Relaxed surfaces of MnO (P42/mnm)

Miller indices refer to the conventional cell with roughly a = 5.8 Å, c = 3.3 Å. A slab's termination, or an adsorbate's site, needn't be the most stable one. Unless it was free, the lattice is the bulk crystal's, which may come from another functional.

A (100) slab (16 Mn and 16 O atoms), relaxed in r2SCAN:
32
Lattice="6.4711 0 0 3.172 5.8186 0 0 0 23.6965" pbc="T T F"
O 1.764 0.827 7.228
O 3.344 3.745 7.214
Mn 8.332 4.845 7.644
Mn 6.744 1.919 7.659
Mn 3.22 1.912 7.877
Mn 4.817 4.802 7.874
O 5.04 0.947 8.039
O 6.642 3.848 8.038
O 3.052 1.993 10.002
O 4.645 4.893 9.999
Mn 4.757 0.922 10.129
Mn 6.362 3.841 10.127
Mn 1.568 0.911 10.768
Mn 3.165 3.823 10.788
O 6.29 1.987 10.858
O 7.886 4.896 10.878
O 1.746 0.921 12.834
Mn 6.473 2.003 12.932
O 3.339 3.83 12.854
Mn 8.063 4.904 12.956
Mn 3.27 1.975 13.589
Mn 4.862 4.9 13.597
O 4.991 0.927 13.707
O 6.572 3.831 13.714
O 3.013 1.984 15.675
O 4.594 4.89 15.679
Mn 4.832 1.024 15.837
Mn 6.405 3.913 15.842
Mn 1.332 0.99 16.103
Mn 2.901 3.906 16.078
O 6.303 2.078 16.5
O 7.874 4.998 16.471

A (100) slab with CO added as an adsorbate (1 C, 16 Mn and 17 O atoms), relaxed in r2SCAN with the first 8 atoms held:
34
Lattice="6.4711 0 0 3.172 5.8186 0 0 0 23.6965" pbc="T T F"
O 1.812 0.798 6.004
O 3.383 3.716 5.975
Mn 3.314 1.858 6.582
Mn 6.817 1.864 6.574
Mn 4.887 4.75 6.586
Mn 8.389 4.777 6.557
O 5.103 0.89 6.929
O 6.684 3.798 6.933
O 3.02 2.039 8.727
O 4.596 4.95 8.727
Mn 4.676 0.929 8.976
Mn 6.313 3.939 8.992
Mn 1.479 1 9.415
Mn 3.147 3.859 9.522
O 6.209 2.045 9.638
O 7.883 4.916 9.753
O 1.719 0.926 11.486
O 3.427 3.786 11.6
Mn 6.464 2.021 11.697
Mn 8.164 4.831 11.813
Mn 3.272 1.887 12.259
Mn 4.897 4.954 12.339
O 5.012 0.895 12.465
O 6.581 3.843 12.488
O 3.017 2.02 14.348
O 4.618 4.959 14.422
Mn 4.808 1.025 14.561
Mn 6.394 3.843 14.594
Mn 2.923 3.956 14.71
O 6.39 1.956 15.14
Mn 1.58 0.963 15.221
O 7.86 4.974 15.19
C 1.623 0.937 17.325
O 1.342 1.117 18.408

A (100) slab with CO added as an adsorbate (1 C, 16 Mn and 17 O atoms), relaxed in r2SCAN with the first 8 atoms held:
34
Lattice="6.4711 0 0 3.172 5.8186 0 0 0 23.6965" pbc="T T F"
O 1.812 0.798 6.004
O 3.383 3.716 5.975
Mn 3.314 1.858 6.582
Mn 6.817 1.864 6.574
Mn 4.887 4.75 6.586
Mn 8.389 4.777 6.557
O 5.103 0.89 6.929
O 6.684 3.798 6.933
O 3.039 2.045 8.731
O 4.607 4.939 8.73
Mn 4.692 0.926 8.977
Mn 6.319 3.918 8.992
Mn 1.515 0.985 9.418
Mn 3.167 3.854 9.55
O 6.24 2.024 9.636
O 7.892 4.907 9.74
O 1.76 0.906 11.488
O 3.423 3.816 11.627
Mn 6.502 1.988 11.692
Mn 8.148 4.866 11.802
Mn 3.274 1.918 12.274
Mn 4.941 4.935 12.341
O 5.018 0.92 12.475
O 6.611 3.81 12.48
O 3.048 2.042 14.358
O 4.666 4.919 14.415
Mn 4.843 1.075 14.575
Mn 6.416 3.769 14.581
Mn 2.93 3.99 14.69
O 6.493 1.89 15.149
O 7.841 4.988 15.129
Mn 1.672 0.913 15.256
C 2.477 0.425 17.137
O 2.947 0.1 18.114

A (100) slab (16 Mn and 16 O atoms), relaxed in r2SCAN with the first 8 atoms held:
32
Lattice="6.4711 0 0 3.172 5.8186 0 0 0 23.6965" pbc="T T F"
O 1.812 0.798 6.004
O 3.383 3.716 5.975
Mn 3.314 1.858 6.582
Mn 6.817 1.864 6.574
Mn 4.887 4.75 6.586
Mn 8.389 4.777 6.557
O 5.103 0.89 6.929
O 6.684 3.798 6.933
O 3.017 2.054 8.709
O 4.602 4.942 8.717
Mn 4.701 0.997 8.993
Mn 6.313 3.921 8.999
Mn 1.495 0.988 9.398
Mn 3.064 3.909 9.418
O 6.252 2.049 9.704
O 7.836 4.973 9.759
O 1.82 0.869 11.456
O 3.408 3.772 11.468
Mn 6.584 1.945 11.756
Mn 8.175 4.827 11.814
Mn 3.366 1.907 12.191
Mn 4.927 4.845 12.216
O 5.071 0.883 12.48
O 6.623 3.792 12.478
O 2.982 2.048 14.257
O 4.55 4.904 14.282
Mn 4.782 1.108 14.602
Mn 6.329 3.91 14.606
Mn 2.802 3.985 14.612
Mn 1.317 1.014 14.66
O 7.798 5.047 15.148
O 6.32 2.069 15.252

A (100) slab with H2O added as an adsorbate (2 H, 16 Mn and 17 O atoms), relaxed in r2SCAN with the first 8 atoms held:
35
Lattice="6.4711 0 0 3.172 5.8186 0 0 0 23.6965" pbc="T T F"
O 1.812 0.798 6.004
O 3.383 3.716 5.975
Mn 3.314 1.858 6.582
Mn 6.817 1.864 6.574
Mn 4.887 4.75 6.586
Mn 8.389 4.777 6.557
O 5.103 0.89 6.929
O 6.684 3.798 6.933
O 3.043 2.04 8.742
O 4.621 4.948 8.726
Mn 4.712 0.945 8.99
Mn 6.3 3.875 8.973
Mn 1.556 0.959 9.488
Mn 3.194 3.858 9.554
O 6.279 2.008 9.666
O 7.885 4.888 9.674
O 1.757 0.901 11.568
O 3.409 3.871 11.619
Mn 6.561 2.099 11.706
Mn 8.068 4.811 11.729
Mn 3.338 1.949 12.196
O 5.099 0.88 12.364
O 6.527 3.89 12.6
Mn 4.784 4.993 12.557
O 3.173 2.001 14.215
Mn 4.939 0.99 14.408
Mn 6.277 3.691 14.639
O 4.658 4.935 14.693
O 6.457 1.861 15.196
Mn 1.769 1.036 15.344
O 7.912 4.871 15.346
Mn 3.294 3.66 15.379
H 7.755 5.063 16.278
O 2.686 2.293 16.767
H 2.282 2.5 17.612
